Relaxed surfaces of Zr5Sb3 (P63/mcm)

Miller indices refer to the conventional cell with roughly a = 8.5 Å, c = 5.8 Å. A slab's termination, or an adsorbate's site, needn't be the most stable one. Unless it was free, the lattice is the bulk crystal's, which may come from another functional.

A (10-10) slab (6 Sb and 10 Zr atoms), relaxed in RPBE:
16
Lattice="5.8303 0 0 0 8.5531 0 0 0 20.7368" pbc="T T F"
Sb 1.458 2.595 7.381
Sb 4.373 5.958 7.381
Zr 0 0 7.989
Zr 2.915 0 7.989
Zr 4.373 3.271 8.635
Zr 1.458 5.282 8.635
Sb 4.373 0.979 10.368
Zr 1.458 2.098 10.368
Zr 4.373 6.455 10.368
Sb 1.458 7.574 10.368
Zr 4.373 3.271 12.102
Zr 1.458 5.282 12.102
Zr 0 0 12.747
Zr 2.915 0 12.747
Sb 1.458 2.595 13.356
Sb 4.373 5.958 13.356

A (10-10) slab with CO added as an adsorbate (1 C, 1 O, 6 Sb and 10 Zr atoms), relaxed in RPBE with the first 10 atoms held:
18
Lattice="5.8303 0 0 0 8.5531 0 0 0 20.7368" pbc="T T F"
Sb 1.458 2.595 6.131
Sb 4.373 5.958 6.131
Zr 0 0 6.739
Zr 2.915 0 6.739
Zr 4.373 3.271 7.385
Zr 1.458 5.282 7.385
Sb 4.373 0.979 9.118
Zr 1.458 2.098 9.118
Zr 4.373 6.455 9.118
Sb 1.458 7.574 9.118
Zr 4.376 3.461 10.68
Zr 1.46 5.505 11.156
Zr 0.042 0.052 11.593
Zr 2.875 0.05 11.593
Sb 1.461 2.714 12.025
Sb 4.375 6.018 12.107
C 1.458 6.95 12.63
O 1.458 8.021 13.358
